Relaxed point defects in Hg3As2Se6 (I-43m)

Each is one defect in a periodic cell, named by the atoms that it adds and removes. Nearby atoms may have rearranged, and its site needn't be the most stable one. Unless it was free, the lattice is the bulk crystal's, which may come from another functional.

One Se vacancy (As12Hg18Se35, charge +2), relaxed in r2SCAN+rVV10:
65
Lattice="0 0 -10.974 0 10.974 0 16.4609 5.487 -5.487" pbc="T T T"
Se 15.29 9.141 -15.331
Se 12.171 12.186 -14.624
As 13.774 13.766 -13.758
Hg 10.987 5.54 -13.734
As 13.696 8.264 -13.728
Hg 16.348 10.872 -13.649
Se 6.719 4.299 -12.844
Se 15.26 6.63 -12.833
Se 7.341 9.805 -12.167
Se 3.692 12.175 -12.188
Se 12.138 14.619 -12.201
Se 9.804 7.326 -12.134
Se 14.59 12.163 -12.124
Hg 5.879 2.358 -11.311
Hg 2.37 5.825 -11.282
Hg 13.599 5.468 -10.953
Hg 5.519 8.269 -10.952
Hg 8.217 5.496 -10.95
Hg 16.223 8.092 -10.866
Hg 16.406 13.705 -10.939
Se 9.814 3.647 -9.82
Se 12.161 7.374 -9.781
Se 3.636 9.814 -9.809
Se 14.605 9.837 -9.765
Se 1.133 7.339 -9.603
Se 7.377 12.084 -9.63
Se 15.304 15.344 -9.161
Se 6.607 6.629 -9.14
Hg 10.984 5.488 -8.25
As 8.235 8.225 -8.31
Hg 16.445 11.057 -8.274
As 13.733 13.729 -8.264
As 2.846 8.247 -8.151
As 13.743 8.212 -8.159
Hg 5.426 10.93 -8.171
As 8.284 2.825 -8.149
As 2.334 2.35 -7.858
Se 1.179 9.788 -7.32
Se 12.146 9.8 -7.323
Se 9.864 12.177 -7.322
Se 4.244 1.852 -6.655
Se 12.858 4.353 -6.689
Se 9.144 6.674 -6.701
Se 6.699 9.125 -6.669
Se 1.813 4.228 -6.631
Se 15.314 12.842 -6.649
Hg 10.959 8.23 -5.473
Hg 8.276 10.964 -5.518
Hg 13.679 11.005 -5.503
Hg 11.039 13.763 -5.503
Hg 2.595 10.842 -5.341
Se 9.174 4.371 -4.381
Se 4.37 9.141 -4.367
Se 6.725 12.842 -4.368
Se 1.874 6.693 -4.349
Se 12.839 6.67 -4.339
Se 1.217 1.26 -3.586
Se 9.825 9.814 -3.64
As 2.868 2.851 -2.787
As 8.24 8.204 -2.78
As 2.764 8.294 -2.768
Hg 5.581 10.977 -2.827
As 8.357 13.728 -2.812
Se 4.326 6.693 -1.834
Se 1.224 3.662 -1.208

One Se vacancy (As12Hg18Se35, charge -2), relaxed in r2SCAN+rVV10:
65
Lattice="0 0 -10.974 0 10.974 0 16.4609 5.487 -5.487" pbc="T T T"
Se 15.245 9.067 -15.471
Se 12.164 12.187 -14.709
As 13.804 13.75 -13.863
As 13.713 8.289 -13.76
Hg 10.927 5.48 -13.699
As 8.178 8.239 -13.69
As 8.274 13.664 -13.641
Se 6.553 4.028 -12.756
Se 15.351 6.773 -12.844
Se 14.778 12.086 -12.408
Se 12.247 14.596 -12.206
Se 3.527 1.229 -12.076
Se 9.684 7.22 -12.095
Se 7.393 9.864 -12.083
Hg 13.8 5.51 -11.082
Hg 7.932 5.358 -11.027
Hg 5.475 8.24 -11.036
Hg 3.494 5.463 -10.575
Se 1.442 7.315 -9.976
Se 12.226 7.342 -9.879
Hg 4.425 3.073 -9.811
Se 9.726 3.638 -9.846
Se 14.621 9.923 -9.831
Se 3.788 9.848 -9.716
Se 6.837 12.61 -9.705
Se 15.323 15.218 -9.24
Se 6.575 6.632 -9.116
Hg 0.166 5.428 -8.603
Hg 11.01 5.464 -8.396
As 8.251 8.186 -8.306
As 13.804 8.255 -8.282
As 13.719 13.657 -8.328
As 2.821 8.223 -8.215
As 2.556 2.143 -8.143
As 8.167 2.888 -8.144
Hg 5.574 10.989 -7.984
Se 1.189 9.795 -7.355
Se 12.126 9.76 -7.388
Se 9.691 12.11 -7.391
Se 1.973 4.238 -7.028
Se 12.801 4.286 -6.768
Se 9.199 6.605 -6.747
Se 15.292 12.831 -6.694
Se 6.726 9.023 -6.629
Se 4.236 1.748 -6.446
Hg 0.112 3.009 -5.573
Hg 0.077 8.131 -5.574
Hg 13.682 10.986 -5.581
Hg 10.905 13.725 -5.591
Hg 10.974 8.187 -5.505
Hg 8.211 10.937 -5.448
Hg 2.538 10.942 -5.278
Se 1.949 6.622 -4.389
Se 9.135 4.294 -4.318
Se 12.799 6.626 -4.297
Se 4.329 9.282 -4.271
Se 6.7 12.741 -4.254
Se 1.011 1.367 -3.639
Se 9.847 9.752 -3.638
Hg 0.102 5.518 -2.757
As 2.766 2.822 -2.719
As 2.825 8.188 -2.739
Hg 5.421 11.094 -2.512
Se 4.518 6.679 -2.001
Se 1.33 3.88 -1.135

One Se vacancy (As12Hg18Se35, charge +1, atomic moments summing to 0.5 μB), relaxed in r2SCAN+rVV10:
65
Lattice="0 0 -10.974 0 10.974 0 16.4609 5.487 -5.487" pbc="T T T"
Se 15.281 9.156 -15.294
Se 12.16 12.187 -14.603
Hg 10.986 5.518 -13.725
As 13.7 8.264 -13.691
As 13.769 13.768 -13.735
Hg 16.399 10.906 -13.626
Se 6.697 4.284 -12.828
Se 15.284 6.661 -12.806
Se 7.318 9.786 -12.162
Se 3.655 12.146 -12.174
Se 12.149 14.635 -12.168
Se 9.788 7.315 -12.137
Se 14.597 12.171 -12.113
Hg 5.819 2.34 -11.301
Hg 2.333 5.763 -11.246
Hg 13.666 5.507 -10.973
Hg 16.404 8.23 -10.95
Hg 8.196 5.493 -10.949
Hg 5.484 8.259 -10.939
Hg 16.45 13.716 -10.944
Se 9.81 3.654 -9.814
Se 12.156 7.36 -9.777
Se 3.641 9.815 -9.783
Se 14.601 9.81 -9.776
Se 7.403 12.082 -9.674
Se 1.12 7.374 -9.63
Se 6.601 6.618 -9.126
Se 15.296 15.321 -9.145
As 8.23 8.21 -8.294
Hg 16.414 11.02 -8.258
As 13.721 13.715 -8.261
As 2.562 2.572 -8.219
As 8.264 2.814 -8.166
Hg 10.985 5.491 -8.246
As 13.75 8.205 -8.171
Hg 5.446 10.979 -8.169
As 2.828 8.236 -8.142
Se 1.203 9.792 -7.285
Se 12.148 9.791 -7.312
Se 9.841 12.174 -7.314
Se 4.263 1.87 -6.701
Se 1.851 4.255 -6.693
Se 12.843 4.341 -6.681
Se 9.143 6.664 -6.682
Se 6.683 9.122 -6.678
Se 15.294 12.828 -6.64
Hg 10.972 8.226 -5.466
Hg 8.241 10.963 -5.511
Hg 13.675 10.993 -5.478
Hg 11.032 13.749 -5.491
Hg 2.734 10.983 -5.428
Se 9.157 4.349 -4.359
Se 1.856 6.655 -4.311
Se 12.834 6.671 -4.314
Se 4.34 9.101 -4.347
Se 6.697 12.825 -4.338
Se 1.203 1.224 -3.618
Se 9.804 9.808 -3.641
As 2.816 2.811 -2.785
As 8.222 8.197 -2.778
Hg 5.528 10.938 -2.825
As 8.334 13.707 -2.786
As 2.736 8.274 -2.747
Se 4.295 6.665 -1.792
Se 1.178 3.619 -1.192

One Se vacancy (As12Hg18Se35, charge -1, atomic moments summing to 0.6 μB), loosely relaxed in r2SCAN+rVV10:
65
Lattice="0 0 -10.974 0 10.974 0 16.4609 5.487 -5.487" pbc="T T T"
Se 15.24 9.098 -15.404
Se 12.136 12.202 -14.673
As 13.779 13.761 -13.829
Hg 10.933 5.484 -13.703
As 8.189 8.236 -13.698
As 13.711 8.259 -13.725
As 8.256 13.667 -13.642
Se 6.563 4.102 -12.765
Se 15.352 6.724 -12.834
Se 14.71 12.109 -12.32
Se 12.222 14.614 -12.183
Se 3.567 1.189 -12.061
Se 9.724 7.257 -12.103
Se 7.392 9.855 -12.089
Hg 8.02 5.402 -11.048
Hg 13.781 5.496 -11.034
Hg 5.513 8.241 -11.005
Hg 3.203 5.334 -10.837
Hg 4.831 3.294 -10.16
Se 1.46 7.191 -9.904
Se 12.228 7.346 -9.852
Se 9.748 3.643 -9.843
Se 3.733 9.8 -9.75
Se 14.645 9.894 -9.797
Se 6.93 12.55 -9.757
Se 15.321 15.231 -9.191
Se 6.587 6.606 -9.123
Hg 0.071 5.43 -8.439
Hg 11.004 5.47 -8.37
As 8.238 8.177 -8.307
As 13.722 13.654 -8.287
As 2.658 2.423 -8.232
As 8.183 2.883 -8.158
As 2.866 8.173 -8.195
As 13.801 8.24 -8.243
Hg 5.538 10.965 -8.109
Se 1.191 9.723 -7.382
Se 12.132 9.759 -7.365
Se 9.704 12.127 -7.383
Se 1.943 4.288 -6.889
Se 12.799 4.29 -6.738
Se 9.18 6.611 -6.73
Se 6.7 9.066 -6.664
Se 4.267 1.804 -6.587
Se 15.288 12.825 -6.641
Hg 10.898 13.745 -5.568
Hg 0.062 2.909 -5.538
Hg 0.04 8.145 -5.524
Hg 10.97 8.182 -5.492
Hg 8.192 10.96 -5.463
Hg 13.646 10.988 -5.534
Hg 2.605 10.941 -5.428
Se 9.114 4.305 -4.298
Se 1.912 6.646 -4.33
Se 12.81 6.625 -4.294
Se 4.332 9.252 -4.285
Se 6.676 12.763 -4.259
Se 1.1 1.278 -3.676
Se 9.826 9.768 -3.654
As 2.795 2.756 -2.721
Hg 0.078 5.53 -2.707
As 2.783 8.255 -2.728
Hg 5.44 11.069 -2.546
Se 4.452 6.709 -1.948
Se 1.247 3.733 -1.162

One As vacancy (As11Hg18Se36, charge -3), relaxed in r2SCAN+rVV10:
65
Lattice="0 0 -10.974 0 10.974 0 16.4609 5.487 -5.487" pbc="T T T"
Se 15.278 9.163 -15.269
Se 12.152 12.184 -14.647
Hg 10.945 5.536 -13.713
As 13.705 8.281 -13.672
As 13.758 13.759 -13.747
As 8.361 13.668 -13.621
Se 6.694 4.222 -12.834
Se 15.278 6.69 -12.785
Se 7.259 9.772 -12.179
Se 14.606 12.146 -12.198
Se 3.672 12.164 -12.166
Se 12.134 14.636 -12.175
Se 9.745 7.316 -12.124
Hg 8.053 5.476 -10.966
Hg 13.7 5.497 -10.997
Hg 5.441 8.137 -10.967
Hg 5.354 2.82 -10.796
Hg 2.765 5.406 -10.818
Se 9.755 3.635 -9.838
Se 12.15 7.304 -9.765
Se 1.127 7.36 -9.842
Se 3.679 9.785 -9.787
Se 14.6 9.759 -9.801
Se 7.299 12.107 -9.838
Se 15.282 15.226 -9.197
Se 4.472 4.527 -9.14
Se 6.678 6.688 -9.069
Hg 10.932 5.421 -8.253
As 8.359 8.325 -8.28
As 13.69 13.645 -8.307
As 8.16 13.692 -8.255
Hg 0.198 5.437 -8.159
As 2.741 8.184 -8.243
As 13.757 8.203 -8.19
Hg 5.352 11.152 -8.149
Se 1.176 9.779 -7.314
Se 12.132 9.773 -7.312
Se 9.757 12.113 -7.337
Se 1.906 4.31 -6.67
Se 9.174 6.673 -6.689
Se 6.694 9.111 -6.748
Se 15.283 12.756 -6.726
Se 12.823 15.243 -6.709
Se 4.479 1.836 -6.439
Hg 2.75 11.143 -5.576
Hg 10.934 13.7 -5.553
Hg 0.195 2.833 -5.537
Hg 0.059 8.13 -5.525
Hg 8.056 10.981 -5.498
Hg 13.702 10.956 -5.483
Hg 10.943 8.234 -5.44
Se 1.919 6.621 -4.358
Se 9.174 4.286 -4.298
Se 12.813 6.683 -4.293
Se 4.26 9.142 -4.339
Se 6.682 12.875 -4.282
Se 9.748 9.822 -3.657
Se 1.12 1.143 -3.617
As 2.741 2.738 -2.794
Hg 0.059 5.453 -2.849
As 8.179 8.201 -2.773
Hg 5.434 10.982 -2.836
As 2.729 8.268 -2.707
Se 4.27 6.639 -1.841
Se 1.18 3.669 -1.198

One As vacancy (As11Hg18Se36, charge -2, atomic moments summing to 0.6 μB), loosely relaxed in r2SCAN+rVV10:
65
Lattice="0 0 -10.974 0 10.974 0 16.4609 5.487 -5.487" pbc="T T T"
Se 15.295 9.156 -15.264
Se 12.161 12.171 -14.649
As 13.787 13.735 -13.775
Hg 10.965 5.508 -13.713
As 13.707 8.282 -13.673
As 8.328 13.655 -13.599
Se 6.656 4.209 -12.787
Se 15.296 6.689 -12.802
Se 7.284 9.769 -12.188
Se 14.641 12.118 -12.211
Se 3.66 12.17 -12.154
Se 12.186 14.618 -12.184
Se 9.758 7.305 -12.137
Hg 8.094 5.472 -10.975
Hg 13.728 5.498 -11.002
Hg 5.438 8.189 -10.978
Hg 2.741 5.458 -10.872
Hg 5.29 2.845 -10.731
Se 9.771 3.636 -9.837
Se 12.167 7.301 -9.782
Se 1.118 7.374 -9.826
Se 14.664 9.728 -9.849
Se 3.666 9.793 -9.784
Se 7.261 12.143 -9.816
Se 15.281 15.242 -9.17
Se 4.278 4.504 -9.052
Se 6.659 6.683 -9.097
Hg 10.938 5.438 -8.258
As 8.298 8.3 -8.277
As 13.678 13.661 -8.29
As 8.18 2.733 -8.244
Hg 0.202 5.424 -8.169
As 2.742 8.192 -8.233
As 13.797 8.175 -8.224
Hg 5.313 11.187 -8.13
Se 1.17 9.779 -7.308
Se 12.19 9.765 -7.344
Se 9.768 12.115 -7.336
Se 2.052 4.298 -6.761
Se 12.81 4.281 -6.691
Se 9.166 6.678 -6.687
Se 6.664 9.132 -6.737
Se 15.279 12.774 -6.713
Se 4.395 1.852 -6.423
Hg 0.249 2.828 -5.616
Hg 0.019 8.175 -5.517
Hg 10.968 8.242 -5.472
Hg 8.078 10.989 -5.499
Hg 13.721 10.951 -5.481
Hg 2.741 11.1 -5.54
Hg 10.926 13.701 -5.531
Se 1.867 6.611 -4.363
Se 9.154 4.28 -4.267
Se 12.822 6.684 -4.296
Se 4.281 9.123 -4.334
Se 6.679 12.866 -4.265
Se 9.756 9.81 -3.675
Se 1.117 1.182 -3.627
As 2.75 2.751 -2.787
Hg 0.021 5.454 -2.804
As 8.188 8.188 -2.788
Hg 5.432 10.986 -2.802
As 2.737 8.217 -2.745
Se 4.295 6.623 -1.849
Se 1.178 3.671 -1.194

One interstitial Se atom (As12Hg18Se37, charge -2), loosely relaxed in r2SCAN+rVV10:
67
Lattice="0 0 -10.974 0 10.974 0 16.4609 5.487 -5.487" pbc="T T T"
Se 15.343 9.142 -15.274
Se 12.198 12.193 -14.639
Hg 10.954 5.535 -13.799
As 13.801 13.77 -13.783
As 13.754 8.236 -13.689
As 8.209 13.585 -13.561
Se 6.709 4.376 -12.86
Se 15.357 6.655 -12.8
Se 7.278 9.854 -12.304
Se 3.734 1.248 -12.209
Se 9.843 7.343 -12.218
Se 14.653 12.174 -12.171
Se 12.211 14.654 -12.213
Hg 5.467 2.944 -10.995
Hg 13.766 5.449 -10.966
Hg 2.746 5.521 -10.998
Hg 8.22 5.582 -10.952
Hg 5.571 8.283 -10.973
Se 9.838 3.672 -9.879
Se 3.638 9.851 -9.875
Se 7.275 12.292 -9.874
Se 12.238 7.271 -9.793
Se 1.203 7.366 -9.793
Se 14.618 9.799 -9.807
Se 9.395 9.52 -9.659
Se 6.605 6.666 -9.191
Se 4.265 4.384 -9.1
Se 15.369 15.257 -9.134
As 2.682 2.743 -8.255
As 8.254 2.834 -8.257
As 2.845 8.254 -8.251
Hg 5.542 11.012 -8.32
Hg 0.023 5.519 -8.249
Hg 10.949 5.497 -8.235
As 13.806 8.184 -8.2
As 13.768 13.663 -8.248
As 8.331 8.291 -8.149
Se 1.205 9.791 -7.357
Se 9.797 12.166 -7.354
Se 12.203 9.748 -7.289
Se 4.285 1.882 -6.697
Se 1.828 4.347 -6.657
Se 12.887 15.241 -6.689
Se 15.341 12.765 -6.645
Se 6.358 9.302 -6.546
Se 9.347 6.255 -6.36
Hg 8.14 10.952 -5.58
Hg 10.949 13.74 -5.557
Hg 0.013 2.765 -5.491
Hg 10.919 8.134 -5.534
Hg 0.052 8.219 -5.513
Hg 13.706 10.947 -5.474
Hg 2.752 11.017 -5.525
Se 1.844 6.651 -4.291
Se 12.91 6.662 -4.306
Se 4.206 9.109 -4.344
Se 6.689 12.883 -4.321
Se 9.163 4.196 -4.23
Se 1.208 1.217 -3.653
Se 9.821 9.839 -3.749
As 8.25 8.237 -2.851
Hg 5.461 10.973 -2.934
As 2.811 2.814 -2.799
Hg 0.007 5.466 -2.761
As 2.637 8.258 -2.664
Se 4.287 6.712 -1.841
Se 1.21 3.65 -1.193

One interstitial Se atom (As12Hg18Se37, charge -1, atomic moments summing to 0.7 μB), relaxed in r2SCAN+rVV10:
67
Lattice="0 0 -10.974 0 10.974 0 16.4609 5.487 -5.487" pbc="T T T"
Se 15.338 9.138 -15.288
Se 12.191 12.188 -14.627
As 13.8 13.77 -13.777
Hg 10.981 5.539 -13.745
As 13.75 8.25 -13.691
As 8.257 13.655 -13.646
Se 6.699 4.36 -12.873
Se 15.342 6.655 -12.812
Se 7.299 9.848 -12.257
Se 3.712 1.237 -12.204
Se 9.835 7.343 -12.178
Se 14.65 12.167 -12.171
Se 12.202 14.639 -12.197
Hg 5.488 2.875 -10.993
Hg 2.708 5.523 -11.006
Hg 8.214 5.543 -10.986
Hg 13.748 5.464 -10.968
Hg 5.526 8.281 -11.011
Se 7.299 12.252 -9.859
Se 9.822 3.678 -9.849
Se 12.231 7.285 -9.788
Se 1.2 7.368 -9.789
Se 3.657 9.837 -9.841
Se 14.625 9.804 -9.807
Se 9.391 9.458 -9.514
Se 6.551 6.605 -9.217
Se 4.264 4.358 -9.141
Se 15.355 15.273 -9.135
As 2.691 2.72 -8.272
Hg 5.521 11.022 -8.294
As 13.753 13.68 -8.258
As 8.242 2.81 -8.236
Hg 0.018 5.504 -8.25
Hg 10.983 5.482 -8.231
As 2.835 8.233 -8.23
As 8.193 8.173 -8.157
As 13.811 8.192 -8.198
Se 1.203 9.786 -7.354
Se 9.818 12.16 -7.354
Se 12.211 9.768 -7.298
Se 4.299 1.859 -6.696
Se 1.845 4.328 -6.676
Se 12.865 4.291 -6.683
Se 15.326 12.79 -6.651
Se 6.504 9.232 -6.591
Se 9.249 6.476 -6.503
Hg 0.007 2.768 -5.505
Hg 0.032 8.224 -5.502
Hg 10.984 8.192 -5.491
Hg 2.715 11.012 -5.517
Hg 8.189 10.985 -5.543
Hg 13.708 10.96 -5.475
Hg 10.969 13.714 -5.542
Se 4.26 9.141 -4.35
Se 9.187 4.266 -4.276
Se 1.859 6.662 -4.317
Se 12.889 6.667 -4.313
Se 6.697 12.877 -4.345
Se 1.202 1.222 -3.654
Se 9.817 9.831 -3.707
Hg 5.485 10.992 -2.866
As 2.812 2.817 -2.808
Hg 0.008 5.5 -2.769
As 8.242 8.226 -2.816
As 2.682 8.273 -2.711
Se 4.296 6.7 -1.852
Se 1.199 3.655 -1.213

One interstitial Hg atom (As12Hg19Se36, charge +2), relaxed in r2SCAN+rVV10:
67
Lattice="0 0 -10.974 0 10.974 0 16.4609 5.487 -5.487" pbc="T T T"
Se 15.335 9.114 -15.305
Se 12.202 12.156 -14.643
Hg 10.966 5.491 -13.733
As 13.707 8.268 -13.717
As 8.266 13.652 -13.698
As 13.777 13.776 -13.721
Se 6.642 4.262 -12.882
Se 15.275 6.669 -12.827
Se 9.78 7.313 -12.169
Se 7.314 9.778 -12.191
Se 14.65 12.173 -12.151
Se 12.117 14.594 -12.166
Hg 8.161 5.467 -11.087
Hg 13.644 5.496 -11.061
Hg 5.41 8.231 -11.095
Hg 5.44 2.709 -11.028
Hg 2.668 5.507 -11.034
Se 9.754 3.645 -9.871
Se 14.628 9.789 -9.869
Se 7.355 12.12 -9.862
Se 1.177 7.337 -9.8
Se 12.113 7.395 -9.813
Se 3.651 9.779 -9.834
Se 4.35 4.358 -9.235
Se 6.634 6.644 -9.206
Se 15.247 15.355 -9.201
Hg 10.123 9.898 -8.581
As 2.775 2.753 -8.309
As 8.146 2.78 -8.293
Hg 10.944 5.46 -8.335
As 13.849 8.135 -8.31
Hg 5.444 11.023 -8.31
As 13.712 13.703 -8.342
Hg 0.035 5.496 -8.21
As 8.157 8.141 -8.162
As 2.783 8.201 -8.214
Se 1.184 9.819 -7.4
Se 12.39 9.715 -7.161
Se 9.744 12.246 -7.243
Se 12.826 4.351 -6.772
Se 15.378 12.89 -6.777
Se 4.348 1.858 -6.703
Se 1.903 4.324 -6.697
Se 6.596 9.129 -6.683
Se 9.148 6.603 -6.643
Hg 0.053 2.756 -5.564
Hg 2.697 11.006 -5.551
Hg 0.017 8.31 -5.513
Hg 10.983 8.134 -5.369
Hg 8.094 10.948 -5.421
Hg 11.141 13.878 -5.369
Hg 14.02 11.186 -5.326
Se 1.85 6.707 -4.396
Se 4.297 9.169 -4.37
Se 9.132 4.277 -4.332
Se 12.863 6.611 -4.304
Se 6.633 12.825 -4.297
Se 1.191 1.21 -3.692
Se 9.791 9.805 -3.689
Hg 0.04 5.489 -2.854
As 2.794 2.786 -2.814
As 8.196 8.195 -2.802
As 2.718 8.269 -2.772
Hg 5.424 10.957 -2.752
Se 4.289 6.634 -1.915
Se 1.163 3.658 -1.255
Se 3.601 12.141 -1.2

One interstitial Hg atom (As12Hg19Se36, charge +1, atomic moments summing to 0.6 μB), loosely relaxed in r2SCAN+rVV10:
67
Lattice="0 0 -10.974 0 10.974 0 16.4609 5.487 -5.487" pbc="T T T"
Se 15.314 9.131 -15.301
Se 12.181 12.182 -14.64
As 13.781 13.776 -13.75
Hg 10.982 5.515 -13.724
As 13.703 8.28 -13.705
As 8.293 13.668 -13.691
Se 6.668 4.263 -12.841
Se 15.271 6.665 -12.831
Se 7.315 9.779 -12.159
Se 3.632 12.142 -12.175
Se 14.641 12.174 -12.162
Se 12.142 14.615 -12.18
Se 9.785 7.32 -12.14
Hg 5.461 2.717 -10.993
Hg 2.676 5.476 -11.004
Hg 8.171 5.475 -11.015
Hg 13.669 5.495 -11.015
Hg 5.446 8.193 -11.047
Se 9.793 3.648 -9.838
Se 1.189 7.328 -9.79
Se 12.141 7.37 -9.805
Se 3.663 9.777 -9.831
Se 14.623 9.803 -9.833
Se 7.371 12.138 -9.832
Hg 10.099 10.07 -9.354
Se 4.305 4.304 -9.187
Se 6.61 6.616 -9.158
Se 15.275 15.329 -9.178
As 2.733 2.695 -8.282
Hg 10.965 5.473 -8.285
Hg 5.471 10.997 -8.292
As 13.714 13.703 -8.306
As 8.205 2.778 -8.24
Hg 0.019 5.48 -8.219
As 2.799 8.199 -8.211
As 8.189 8.174 -8.233
As 13.783 8.205 -8.237
Se 1.199 9.803 -7.371
Se 12.239 9.798 -7.263
Se 9.801 12.211 -7.266
Se 4.34 1.832 -6.69
Se 1.867 4.289 -6.685
Se 12.842 4.348 -6.729
Se 9.155 6.638 -6.657
Se 6.632 9.135 -6.685
Se 15.335 12.853 -6.718
Hg 0.007 2.736 -5.523
Hg 10.966 8.223 -5.451
Hg 0.015 8.278 -5.504
Hg 2.727 10.978 -5.517
Hg 8.162 10.957 -5.475
Hg 13.836 11.067 -5.43
Hg 11.057 13.842 -5.432
Se 1.854 6.687 -4.368
Se 9.125 4.32 -4.31
Se 12.825 6.674 -4.319
Se 4.32 9.137 -4.342
Se 6.674 12.817 -4.296
Se 1.202 1.194 -3.676
Se 9.794 9.817 -3.657
As 2.8 2.783 -2.806
Hg 0.023 5.508 -2.811
As 8.209 8.205 -2.78
Hg 5.463 10.96 -2.759
As 2.728 8.252 -2.747
Se 4.294 6.62 -1.883
Se 1.166 3.642 -1.245

One interstitial As atom (As13Hg18Se36, charge +5), relaxed in r2SCAN+rVV10:
67
Lattice="0 0 -10.974 0 10.974 0 16.4609 5.487 -5.487" pbc="T T T"
Se 15.234 9.216 -15.361
Se 12.083 12.177 -14.643
Hg 10.911 5.528 -13.787
As 13.602 8.333 -13.799
As 8.25 8.229 -13.677
As 8.263 13.725 -13.724
As 13.705 13.706 -13.715
Hg 16.344 10.918 -13.592
Se 15.229 6.688 -13.019
Se 6.675 4.369 -12.88
Se 12.059 14.636 -12.217
Se 9.899 7.359 -12.111
Se 7.354 9.838 -12.132
Se 3.86 12.099 -12.054
Se 14.505 12.088 -12.072
Hg 13.798 5.36 -11.25
Hg 5.494 8.212 -11.148
Hg 2.706 5.531 -10.988
Hg 8.196 5.554 -11.006
Hg 5.645 2.986 -10.872
Hg 16.361 13.619 -10.933
Se 3.644 10.101 -10.145
Se 7.372 12.182 -9.891
Se 9.789 3.675 -9.849
Se 1.006 7.299 -9.835
As 12.333 9.691 -9.718
Se 12.299 7.219 -9.595
Se 14.79 9.537 -9.568
Se 6.613 6.766 -9.22
Se 15.212 15.362 -9.228
Se 4.26 4.417 -9.137
As 2.535 8.562 -8.579
As 8.206 8.354 -8.365
As 13.595 13.779 -8.353
As 2.7 2.753 -8.343
Hg 5.493 11.146 -8.325
As 8.259 13.682 -8.231
Hg 10.641 5.287 -7.981
As 13.972 7.89 -7.884
Se 9.859 12.077 -7.355
Se 1.059 9.85 -7.296
Se 12.311 9.616 -7.241
Se 6.576 9.229 -6.825
Se 4.268 1.891 -6.718
Se 1.822 4.32 -6.702
Se 12.778 4.378 -6.715
Se 8.89 6.723 -6.684
Se 15.255 12.993 -6.74
Hg 0.208 2.486 -5.744
Hg 8.103 11.017 -5.562
Hg 2.816 10.972 -5.544
Hg 10.906 13.729 -5.531
Hg 13.843 11.253 -5.369
Hg 10.649 8.056 -5.273
Se 9.101 4.346 -4.375
Se 1.853 6.714 -4.377
Se 12.771 6.731 -4.429
Se 4.327 9.123 -4.38
Se 6.632 12.881 -4.327
Se 1.133 1.089 -3.654
Se 9.728 9.891 -3.675
Hg 5.626 10.893 -2.893
As 2.707 8.335 -2.772
As 2.682 2.599 -2.617
Hg 0.237 5.734 -2.563
Se 4.218 6.666 -1.895
Se 1.083 3.62 -1.15

One interstitial As atom (As13Hg18Se36, charge +3), loosely relaxed in r2SCAN+rVV10:
67
Lattice="0 0 -10.974 0 10.974 0 16.4609 5.487 -5.487" pbc="T T T"
Se 15.321 9.229 -15.293
Se 12.17 12.167 -14.623
Hg 11.321 5.268 -14.122
As 13.731 8.386 -13.692
As 8.351 13.731 -13.655
As 13.792 13.726 -13.734
As 8.126 8.22 -13.628
Se 6.632 4.255 -12.866
Se 15.308 6.768 -12.836
Se 12.13 14.658 -12.191
Se 3.612 12.156 -12.111
Se 14.646 12.184 -12.106
Se 9.707 7.152 -12.028
Se 7.485 9.742 -11.868
Hg 13.811 5.435 -11.135
Hg 2.628 5.522 -10.977
Hg 5.376 8.208 -10.975
Hg 5.449 2.71 -10.939
Hg 7.96 5.176 -10.824
As 9.796 8.949 -10.448
Se 11.994 7.37 -9.86
Se 9.806 3.6 -9.79
Se 1.178 7.393 -9.764
Se 3.66 9.816 -9.775
Se 14.602 9.848 -9.813
Se 7.344 12.165 -9.77
Se 4.279 4.332 -9.187
Se 15.251 15.404 -9.152
Se 6.553 6.575 -9.095
As 8.219 8.063 -8.337
As 13.619 8.31 -8.255
As 13.716 13.736 -8.293
As 2.729 2.737 -8.214
As 8.209 2.764 -8.156
Hg 11.018 5.383 -8.245
Hg 0.047 5.536 -8.189
As 2.791 8.216 -8.169
Hg 5.412 11.092 -8.242
Se 1.218 9.835 -7.312
Se 12.122 9.937 -7.339
Se 9.8 12.153 -7.284
Se 6.754 9.193 -6.8
Se 12.846 4.339 -6.67
Se 9.255 6.693 -6.717
Se 15.334 12.893 -6.709
Se 4.354 1.906 -6.613
Se 1.872 4.345 -6.636
Hg 0.019 8.307 -5.455
Hg 10.98 8.398 -5.472
Hg 2.754 11.005 -5.487
Hg 8.242 10.958 -5.462
Hg 13.783 11.08 -5.499
Hg 11.021 13.725 -5.506
Hg 0.026 2.795 -5.443
Se 12.909 6.848 -4.421
Se 4.467 9.156 -4.351
Se 9.137 4.38 -4.312
Se 1.886 6.731 -4.339
Se 6.773 12.817 -4.264
Se 1.222 1.208 -3.644
Se 9.755 9.765 -3.539
Hg 5.292 11.139 -2.852
As 2.799 2.814 -2.771
Hg 0.033 5.553 -2.771
As 2.818 8.292 -2.757
Se 4.328 6.643 -1.842
Se 1.163 3.666 -1.223
